Relaxed structures from a DFT study of interstitial Si at the Si core of the Frank partial of vacancy type in SiC (P63mc)

They can include metastable forms and reference structures, such as a clean host or a free molecule. Learned potentials proposed many of the starting structures, and made any amorphous part.

Carriers that the clean core traps (360 C and 360 Si atoms, charge -2), relaxed in r2SCAN:
720
Lattice="15.9459 -19.0004 0.0069 16.0182 19.0004 0.1043 0 0 12.3107" pbc="T T T"
C 21.253 -8.997 0.05
C 14.196 -6.486 0.045
Si 24.799 -8.035 0.066
C 19.481 -6.547 0.062
Si 15.983 -5.927 0.059
Si 21.237 -5.86 0.067
C 16.03 -4.059 0.088
C 21.252 -4 0.079
C 10.708 -3.707 0.06
Si 17.796 -3.434 0.088
Si 12.549 -3.335 0.091
C 17.868 -1.564 0.112
Si 16.133 -0.933 0.129
Si 21.352 -0.899 0.102
C 16.111 0.931 0.149
C 21.241 0.919 0.142
Si 19.528 1.543 0.132
C 8.985 2.864 0.114
C 14.289 3.411 0.143
C 19.489 3.419 0.114
Si 10.732 3.746 0.144
Si 21.258 3.967 0.104
Si 16.033 4.055 0.126
C 10.688 5.605 0.109
Si 7.118 5.747 0.064
C 21.279 5.841 0.091
C 16.009 5.931 0.106
Si 12.458 6.377 0.108
Si 17.775 6.567 0.098
C 7.128 7.654 0.063
C 12.468 8.255 0.091
C 17.768 8.462 0.083
Si 10.66 8.686 0.084
Si 15.993 9.077 0.085
C 10.663 10.565 0.069
C 12.688 -1.51 0.166
Si 10.979 -0.87 0.221
Si 14.383 1.55 0.179
C 11.037 0.919 0.278
Si 9.219 1.023 0.389
Si 6.351 0.23 1.224
C 7.997 -3.319 1.406
Si 4.455 -2.307 1.425
C 4.492 -0.358 1.353
Si 0.787 0.323 1.448
C 16.786 -16.753 1.486
C 18.62 -14.2 1.525
C 13.239 -14.034 1.518
Si 15.032 -13.488 1.524
Si 20.406 -13.518 1.549
C 15.046 -11.567 1.547
C 9.733 -11.097 1.527
Si 13.287 -10.821 1.542
C 7.945 -8.388 1.506
Si 11.514 -8.147 1.541
C 6.165 -5.676 1.48
Si 7.97 -5.227 1.464
C 2.628 -2.903 1.456
C 6.348 2.285 1.48
Si 2.663 2.877 1.478
C 20.403 -11.589 1.574
Si 18.609 -10.995 1.562
C 18.599 -9.096 1.578
C 13.267 -8.927 1.556
C 23.925 -8.747 1.603
Si 16.831 -8.455 1.574
Si 22.119 -8.303 1.594
C 16.844 -6.567 1.595
C 22.118 -6.438 1.604
C 11.519 -6.264 1.555
Si 18.612 -5.933 1.603
Si 13.34 -5.831 1.586
Si 23.866 -5.703 1.605
C 18.645 -4.064 1.623
C 13.397 -3.982 1.625
C 23.843 -3.889 1.608
Si 15.183 -3.416 1.631
Si 20.399 -3.399 1.622
Si 9.816 -3.011 1.603
Si 25.487 -2.953 1.606
C 29.112 -2.933 1.596
C 20.486 -1.545 1.64
Si 24.22 -1.068 1.598
C 30.902 -0.306 1.577
C 25.292 0.465 1.559
Si 27.188 0.527 1.582
C 27.376 2.524 1.602
Si 29.186 3.025 1.603
Si 8.036 3.307 1.628
C 22.098 3.35 1.643
Si 23.885 3.783 1.61
C 8.029 5.218 1.615
C 23.937 5.643 1.614
C 18.641 5.929 1.638
Si 25.756 5.997 1.621
Si 9.777 6.099 1.64
Si 15.127 6.536 1.643
Si 20.422 6.495 1.629
C 9.798 7.982 1.625
Si 7.983 8.377 1.605
C 15.123 8.423 1.627
C 20.418 8.385 1.618
Si 23.995 8.716 1.617
Si 13.329 8.944 1.627
Si 18.658 9.072 1.62
C 13.318 10.843 1.611
C 18.642 10.974 1.607
Si 11.509 11.307 1.607
Si 22.203 11.41 1.604
Si 16.859 11.632 1.607
C 11.495 13.219 1.6
C 16.841 13.555 1.593
Si 13.215 14.094 1.597
Si 18.638 14.172 1.584
Si 14.97 16.757 1.579
C 15.273 -1.553 1.669
Si 13.549 -0.914 1.702
Si 18.732 -0.932 1.651
C 13.559 0.927 1.73
C 18.673 0.928 1.671
Si 22.195 1.48 1.691
Si 16.95 1.561 1.682
C 11.676 3.322 1.693
C 16.891 3.439 1.665
Si 13.409 3.99 1.679
Si 18.646 4.049 1.653
C 13.37 5.842 1.65
C 9.947 -1.179 1.791
Si 11.824 1.507 1.79
C 8.761 -0.07 2.038
C 7.28 -0.562 2.607
Si 7.179 -2.512 2.901
Si 3.563 0.304 2.928
C 14.047 -16.691 3.033
Si 15.872 -16.099 3.031
Si 8.847 -7.853 3.045
C 8.832 -5.95 3.021
Si 5.312 -4.95 3.012
C 5.345 -3.004 2.973
C 1.721 -0.325 2.973
C 3.587 2.237 3.007
Si 5.402 2.907 3.029
C 15.917 -14.171 3.058
Si 17.713 -13.556 3.068
Si 12.383 -13.297 3.06
C 17.72 -11.636 3.095
C 12.388 -11.38 3.077
Si 15.944 -10.968 3.09
Si 21.265 -10.884 3.121
Si 10.638 -10.572 3.068
C 15.937 -9.072 3.107
C 21.253 -8.997 3.127
C 10.602 -8.676 3.074
Si 14.179 -8.364 3.101
Si 19.474 -8.432 3.123
Si 24.799 -8.035 3.144
C 14.196 -6.486 3.122
C 19.481 -6.547 3.14
C 24.8 -6.168 3.144
Si 15.983 -5.927 3.137
Si 21.237 -5.86 3.144
Si 10.661 -5.572 3.094
Si 26.519 -5.252 3.145
C 10.708 -3.707 3.138
Si 22.992 -3.306 3.147
C 26.491 -3.328 3.144
Si 28.158 -2.322 3.134
C 23.151 -1.42 3.145
C 28.081 -0.27 3.123
Si 29.96 0.353 3.121
Si 24.455 1.261 3.084
C 24.712 3.101 3.142
Si 26.543 3.319 3.145
C 5.384 4.871 3.08
Si 7.118 5.747 3.142
C 7.128 7.654 3.141
C 10.663 10.565 3.146
C 21.304 10.843 3.145
C 15.974 10.981 3.149
Si 14.174 11.556 3.148
Si 19.539 11.582 3.143
C 14.147 13.495 3.137
C 19.528 13.505 3.126
Si 15.927 14.189 3.131
C 15.905 16.116 3.117
Si 17.726 16.75 3.099
C 16.03 -4.058 3.165
C 21.252 -4 3.157
Si 17.796 -3.434 3.166
Si 12.549 -3.335 3.168
C 17.868 -1.564 3.189
C 12.688 -1.51 3.244
Si 16.133 -0.933 3.207
Si 21.352 -0.899 3.18
C 16.111 0.931 3.226
C 21.241 0.919 3.221
Si 19.528 1.543 3.21
C 8.985 2.864 3.192
C 14.289 3.411 3.22
C 19.489 3.419 3.192
Si 10.732 3.746 3.221
Si 21.258 3.967 3.182
Si 16.032 4.055 3.204
C 26.609 5.252 3.159
C 10.688 5.605 3.186
C 21.279 5.841 3.169
C 16.009 5.931 3.184
Si 23.079 6.317 3.156
Si 12.458 6.377 3.186
Si 17.775 6.566 3.175
C 23.078 8.2 3.156
C 12.468 8.255 3.169
C 17.768 8.462 3.161
Si 10.66 8.685 3.162
Si 21.323 8.948 3.155
Si 15.993 9.077 3.163
Si 10.979 -0.87 3.299
Si 14.383 1.55 3.256
C 11.037 0.919 3.356
Si 9.219 1.022 3.466
Si 6.351 0.23 4.302
C 4.492 -0.358 4.431
Si 7.97 -5.227 4.542
C 7.997 -3.319 4.484
C 2.628 -2.903 4.534
Si 4.455 -2.307 4.503
Si 0.787 0.323 4.526
C 16.786 -16.753 4.563
C 18.62 -14.2 4.603
C 13.239 -14.034 4.595
Si 15.032 -13.488 4.601
Si 20.406 -13.518 4.627
C 15.045 -11.567 4.624
C 9.733 -11.097 4.605
Si 18.609 -10.995 4.64
Si 13.287 -10.821 4.62
C 13.267 -8.927 4.633
C 7.945 -8.388 4.584
Si 11.514 -8.147 4.619
C 11.519 -6.264 4.633
C 6.165 -5.676 4.558
C 25.291 0.466 4.636
C 6.348 2.285 4.558
Si 2.662 2.877 4.556
C 20.403 -11.589 4.651
C 18.599 -9.096 4.656
C 23.925 -8.747 4.68
Si 16.831 -8.455 4.652
Si 22.119 -8.303 4.671
C 16.844 -6.567 4.673
C 22.118 -6.438 4.682
Si 18.612 -5.933 4.681
Si 13.34 -5.831 4.663
Si 23.866 -5.703 4.682
C 18.645 -4.064 4.7
C 13.397 -3.982 4.703
C 23.843 -3.889 4.685
Si 15.183 -3.416 4.709
Si 20.399 -3.399 4.699
Si 9.816 -3.012 4.681
Si 25.487 -2.953 4.684
C 29.112 -2.933 4.673
C 15.273 -1.553 4.746
C 20.486 -1.545 4.717
Si 24.219 -1.068 4.676
Si 18.732 -0.932 4.728
C 30.901 -0.306 4.655
Si 27.187 0.527 4.66
C 18.673 0.928 4.749
C 27.376 2.524 4.68
Si 29.187 3.025 4.681
Si 8.036 3.307 4.706
C 16.891 3.44 4.743
C 22.098 3.35 4.721
Si 23.885 3.783 4.687
Si 18.645 4.049 4.73
C 8.029 5.218 4.693
C 23.937 5.643 4.692
C 13.37 5.842 4.728
C 18.641 5.929 4.715
Si 25.756 5.997 4.699
Si 9.777 6.099 4.718
Si 15.127 6.536 4.721
Si 20.422 6.495 4.707
C 9.798 7.982 4.703
Si 7.983 8.377 4.682
C 15.123 8.423 4.705
C 20.418 8.385 4.696
Si 23.995 8.716 4.695
Si 13.33 8.944 4.705
Si 18.658 9.072 4.697
C 13.318 10.843 4.689
C 18.642 10.974 4.684
Si 11.509 11.306 4.684
Si 22.203 11.41 4.682
Si 16.858 11.632 4.685
C 11.495 13.219 4.677
C 16.841 13.555 4.671
Si 13.215 14.094 4.674
Si 18.638 14.172 4.662
Si 14.97 16.757 4.657
Si 13.549 -0.914 4.779
C 13.559 0.927 4.807
Si 22.193 1.481 4.771
Si 16.95 1.561 4.76
C 11.676 3.322 4.771
Si 13.409 3.99 4.756
C 9.947 -1.179 4.868
Si 11.824 1.507 4.868
C 8.761 -0.071 5.116
C 7.281 -0.562 5.685
Si 7.179 -2.512 5.978
Si 3.563 0.304 6.006
C 14.047 -16.691 6.111
Si 15.872 -16.099 6.109
C 15.917 -14.171 6.136
Si 17.713 -13.556 6.146
Si 12.383 -13.298 6.138
Si 10.637 -10.572 6.146
Si 8.847 -7.853 6.122
C 8.832 -5.95 6.099
Si 5.312 -4.95 6.09
C 5.345 -3.004 6.051
C 1.721 -0.325 6.051
C 3.587 2.237 6.085
Si 5.402 2.907 6.106
C 17.72 -11.636 6.173
C 12.388 -11.38 6.155
Si 15.944 -10.968 6.168
Si 21.265 -10.884 6.199
C 15.937 -9.072 6.185
C 21.253 -8.997 6.205
C 10.601 -8.676 6.152
Si 14.179 -8.364 6.178
Si 19.474 -8.432 6.2
Si 24.799 -8.035 6.221
C 14.196 -6.486 6.2
C 19.481 -6.547 6.217
C 24.8 -6.168 6.221
Si 15.983 -5.927 6.214
Si 21.237 -5.86 6.222
Si 10.661 -5.572 6.171
Si 26.518 -5.252 6.223
C 16.03 -4.059 6.243
C 21.252 -4 6.235
C 10.708 -3.707 6.216
Si 17.796 -3.434 6.243
Si 12.549 -3.335 6.246
Si 22.992 -3.305 6.225
C 26.491 -3.328 6.221
Si 28.158 -2.322 6.212
C 23.151 -1.42 6.222
C 28.08 -0.27 6.2
Si 29.96 0.353 6.198
Si 24.453 1.261 6.162
C 24.711 3.101 6.219
Si 26.542 3.318 6.223
C 5.384 4.871 6.158
C 26.608 5.252 6.236
Si 7.118 5.747 6.219
C 21.278 5.842 6.247
Si 23.079 6.317 6.233
C 7.128 7.654 6.219
C 23.078 8.2 6.233
C 12.468 8.255 6.247
C 17.768 8.462 6.239
Si 10.66 8.685 6.24
Si 21.323 8.947 6.233
Si 15.993 9.077 6.24
C 10.663 10.565 6.224
C 21.304 10.843 6.223
C 15.974 10.981 6.226
Si 14.174 11.556 6.225
Si 19.539 11.582 6.221
C 14.147 13.495 6.214
C 19.528 13.505 6.204
Si 15.927 14.189 6.208
C 15.905 16.116 6.195
Si 17.726 16.75 6.177
C 17.868 -1.564 6.267
C 12.688 -1.51 6.321
Si 16.132 -0.933 6.284
Si 21.351 -0.899 6.257
C 16.111 0.931 6.304
C 21.239 0.919 6.299
Si 19.526 1.544 6.288
Si 14.383 1.55 6.334
C 8.985 2.864 6.27
C 14.289 3.411 6.298
C 19.488 3.419 6.269
Si 10.732 3.746 6.299
Si 21.257 3.967 6.26
Si 16.032 4.055 6.281
C 10.688 5.605 6.264
C 16.009 5.931 6.261
Si 12.458 6.377 6.264
Si 17.774 6.567 6.253
Si 10.979 -0.869 6.376
C 11.037 0.919 6.433
Si 9.219 1.023 6.544
Si 6.352 0.23 7.379
C 4.492 -0.358 7.509
C 16.786 -16.753 7.641
C 6.165 -5.676 7.635
Si 7.969 -5.227 7.62
C 7.997 -3.319 7.562
C 2.628 -2.903 7.612
Si 4.455 -2.307 7.58
Si 0.787 0.323 7.604
C 6.348 2.285 7.635
Si 2.662 2.877 7.633
C 18.62 -14.2 7.68
C 13.239 -14.034 7.673
Si 15.032 -13.488 7.679
Si 20.406 -13.518 7.704
C 15.045 -11.568 7.702
C 20.403 -11.589 7.729
C 9.733 -11.098 7.682
Si 18.609 -10.995 7.718
Si 13.287 -10.821 7.697
C 18.599 -9.096 7.734
C 13.267 -8.927 7.711
Si 16.831 -8.455 7.73
C 7.945 -8.388 7.661
Si 22.119 -8.303 7.749
Si 11.514 -8.147 7.697
C 11.519 -6.264 7.711
Si 13.34 -5.831 7.741
C 30.901 -0.306 7.732
C 25.289 0.467 7.715
Si 27.186 0.528 7.737
C 16.841 13.555 7.749
Si 18.638 14.172 7.739
Si 14.97 16.757 7.735
C 23.925 -8.747 7.758
C 16.844 -6.567 7.751
C 22.118 -6.438 7.759
Si 18.612 -5.933 7.758
Si 23.866 -5.703 7.76
C 18.645 -4.064 7.778
C 13.397 -3.982 7.781
C 23.843 -3.889 7.763
Si 15.183 -3.416 7.787
Si 20.399 -3.399 7.777
Si 9.816 -3.012 7.758
Si 25.487 -2.953 7.761
C 29.112 -2.933 7.751
C 15.273 -1.553 7.824
C 20.485 -1.545 7.795
Si 24.218 -1.067 7.753
Si 18.731 -0.932 7.806
C 18.672 0.928 7.826
Si 22.191 1.481 7.848
Si 16.949 1.561 7.838
C 27.375 2.524 7.758
Si 29.186 3.025 7.758
Si 8.036 3.307 7.783
C 11.676 3.322 7.848
C 16.891 3.44 7.821
C 22.097 3.35 7.799
Si 23.884 3.783 7.765
Si 13.409 3.99 7.834
Si 18.645 4.049 7.808
C 8.029 5.218 7.77
C 23.936 5.643 7.769
C 13.37 5.842 7.806
C 18.641 5.93 7.793
Si 25.756 5.997 7.777
Si 9.777 6.099 7.795
Si 15.127 6.536 7.798
Si 20.422 6.496 7.785
C 9.798 7.982 7.781
Si 7.983 8.377 7.76
C 15.123 8.423 7.782
C 20.418 8.386 7.774
Si 23.994 8.716 7.773
Si 13.33 8.944 7.782
Si 18.658 9.072 7.775
C 13.318 10.843 7.767
C 18.642 10.974 7.762
Si 11.509 11.307 7.762
Si 22.203 11.41 7.76
Si 16.859 11.632 7.762
C 11.495 13.219 7.755
Si 13.215 14.094 7.752
C 9.947 -1.179 7.946
Si 13.549 -0.914 7.857
C 13.559 0.927 7.885
Si 11.824 1.507 7.946
C 8.761 -0.07 8.193
C 7.28 -0.561 8.763
C 5.345 -3.004 9.129
Si 7.179 -2.512 9.056
C 1.721 -0.325 9.129
Si 3.563 0.304 9.083
C 14.047 -16.691 9.188
Si 15.872 -16.099 9.187
C 15.917 -14.171 9.213
Si 17.713 -13.556 9.223
Si 12.383 -13.298 9.216
C 12.388 -11.38 9.233
Si 15.944 -10.968 9.245
Si 10.637 -10.572 9.224
C 10.602 -8.676 9.23
Si 8.847 -7.853 9.2
C 8.832 -5.95 9.176
Si 10.661 -5.572 9.249
Si 5.312 -4.95 9.167
Si 24.451 1.262 9.243
C 3.587 2.237 9.162
Si 5.402 2.907 9.184
C 5.384 4.871 9.236
C 17.72 -11.636 9.25
Si 21.265 -10.884 9.276
C 15.937 -9.072 9.263
C 21.253 -8.997 9.283
Si 14.179 -8.364 9.256
Si 19.474 -8.432 9.278
Si 24.799 -8.035 9.299
C 14.196 -6.486 9.278
C 19.481 -6.547 9.295
C 24.8 -6.168 9.299
Si 15.983 -5.927 9.292
Si 21.237 -5.86 9.3
Si 26.519 -5.251 9.3
C 16.03 -4.059 9.32
C 21.252 -4 9.312
C 10.708 -3.707 9.293
Si 17.796 -3.434 9.321
Si 12.549 -3.335 9.324
Si 22.992 -3.305 9.302
C 26.491 -3.328 9.299
Si 28.158 -2.322 9.29
C 17.868 -1.565 9.344
C 23.15 -1.42 9.3
Si 21.351 -0.899 9.334
C 28.08 -0.27 9.278
Si 29.959 0.353 9.276
C 8.986 2.864 9.347
C 24.711 3.101 9.297
Si 26.542 3.318 9.301
C 19.488 3.419 9.347
Si 21.258 3.967 9.337
C 26.608 5.252 9.314
C 10.688 5.605 9.342
Si 7.118 5.747 9.297
C 21.278 5.841 9.325
C 16.009 5.931 9.339
Si 23.079 6.317 9.311
Si 12.458 6.377 9.341
Si 17.774 6.567 9.331
C 7.128 7.654 9.296
C 23.078 8.2 9.311
C 12.468 8.255 9.324
C 17.768 8.462 9.316
Si 10.66 8.685 9.317
Si 21.323 8.948 9.311
Si 15.993 9.077 9.318
C 10.663 10.565 9.302
C 21.304 10.843 9.3
C 15.974 10.981 9.304
Si 14.174 11.556 9.303
Si 19.539 11.582 9.298
C 14.147 13.495 9.292
C 19.528 13.505 9.281
Si 15.927 14.189 9.286
C 15.905 16.116 9.273
Si 17.726 16.75 9.255
C 12.688 -1.51 9.399
Si 16.132 -0.933 9.362
C 16.111 0.931 9.382
C 21.238 0.919 9.376
Si 19.526 1.543 9.365
Si 14.383 1.55 9.412
C 14.289 3.411 9.376
Si 10.732 3.746 9.377
Si 16.032 4.055 9.359
Si 10.979 -0.869 9.454
C 11.037 0.919 9.511
Si 9.219 1.023 9.622
Si 6.352 0.23 10.457
C 7.997 -3.319 10.639
C 4.492 -0.358 10.586
C 16.786 -16.753 10.719
C 7.945 -8.388 10.739
C 6.165 -5.676 10.713
Si 7.97 -5.227 10.697
C 2.628 -2.903 10.689
Si 4.455 -2.307 10.658
Si 0.787 0.323 10.681
C 6.348 2.285 10.713
Si 2.662 2.877 10.711
C 18.62 -14.2 10.758
C 13.239 -14.034 10.751
Si 15.032 -13.488 10.757
Si 20.406 -13.518 10.782
C 15.045 -11.567 10.78
C 20.403 -11.589 10.807
C 9.733 -11.098 10.76
Si 18.609 -10.995 10.795
Si 13.287 -10.821 10.775
C 18.599 -9.096 10.811
C 13.267 -8.927 10.789
C 23.925 -8.747 10.836
Si 16.831 -8.455 10.807
Si 22.119 -8.303 10.827
Si 11.514 -8.147 10.774
C 16.844 -6.567 10.828
C 22.118 -6.438 10.837
C 11.519 -6.264 10.788
Si 18.612 -5.933 10.836
Si 13.34 -5.831 10.819
Si 23.866 -5.703 10.838
C 23.843 -3.889 10.841
Si 9.816 -3.011 10.836
Si 25.487 -2.953 10.839
C 29.112 -2.933 10.829
Si 24.219 -1.067 10.831
C 30.901 -0.306 10.81
C 25.291 0.467 10.792
Si 27.187 0.527 10.816
C 27.376 2.524 10.835
Si 29.187 3.025 10.836
Si 23.885 3.783 10.843
C 8.029 5.218 10.848
C 23.937 5.643 10.847
Si 7.983 8.377 10.838
C 13.318 10.843 10.844
C 18.642 10.974 10.84
Si 11.509 11.306 10.84
Si 22.203 11.41 10.837
Si 16.858 11.632 10.84
C 11.495 13.219 10.833
C 16.841 13.555 10.826
Si 13.215 14.094 10.83
Si 18.638 14.172 10.817
Si 14.97 16.757 10.812
C 18.645 -4.064 10.856
C 13.397 -3.982 10.858
Si 15.183 -3.416 10.864
Si 20.399 -3.399 10.855
C 15.273 -1.553 10.902
C 20.486 -1.545 10.873
Si 13.549 -0.914 10.935
Si 18.732 -0.932 10.884
C 18.672 0.928 10.904
Si 22.194 1.48 10.923
Si 16.95 1.561 10.915
Si 8.036 3.307 10.861
C 11.676 3.322 10.926
C 22.098 3.35 10.876
C 16.891 3.44 10.898
Si 13.409 3.99 10.912
Si 18.646 4.049 10.886
C 13.37 5.842 10.884
C 18.641 5.93 10.871
Si 25.756 5.997 10.854
Si 9.777 6.099 10.873
Si 15.127 6.536 10.876
Si 20.422 6.495 10.863
C 9.798 7.982 10.858
C 15.123 8.423 10.86
C 20.418 8.385 10.851
Si 23.995 8.716 10.85
Si 13.33 8.944 10.86
Si 18.658 9.072 10.853
C 9.947 -1.179 11.024
C 13.559 0.927 10.963
Si 11.824 1.507 11.024
C 8.761 -0.07 11.271
C 7.28 -0.562 11.84
Si 7.179 -2.512 12.134
Si 5.312 -4.95 12.245
C 5.345 -3.004 12.206
C 1.721 -0.325 12.206
Si 3.563 0.304 12.161
C 3.587 2.237 12.24
C 14.047 -16.691 12.266
Si 15.872 -16.099 12.264
C 15.917 -14.171 12.291
Si 17.713 -13.556 12.301
Si 12.383 -13.297 12.293
C 17.72 -11.636 12.328
C 12.388 -11.38 12.31
Si 15.944 -10.968 12.323
Si 10.638 -10.572 12.301
C 15.937 -9.072 12.34
C 10.602 -8.676 12.307
Si 14.179 -8.364 12.334
Si 8.847 -7.853 12.278
C 8.832 -5.95 12.254
Si 10.661 -5.572 12.327
Si 24.454 1.261 12.32
Si 5.402 2.907 12.262
C 5.384 4.871 12.313
Si 17.726 16.75 12.332
Si 21.265 -10.884 12.354
Si 19.474 -8.432 12.356
C 24.8 -6.168 12.377
Si 26.519 -5.251 12.378
Si 22.992 -3.305 12.38
C 26.491 -3.328 12.376
Si 28.158 -2.322 12.367
C 23.151 -1.42 12.378
C 28.081 -0.27 12.356
Si 29.96 0.353 12.354
C 24.712 3.101 12.374
Si 26.543 3.319 12.378
C 26.609 5.252 12.392
Si 23.079 6.317 12.389
C 23.078 8.2 12.389
Si 21.323 8.948 12.388
C 21.304 10.843 12.378
C 15.974 10.981 12.382
Si 14.174 11.556 12.381
Si 19.539 11.582 12.376
C 14.147 13.495 12.37
C 19.528 13.505 12.359
Si 15.927 14.189 12.364
C 15.905 16.116 12.35
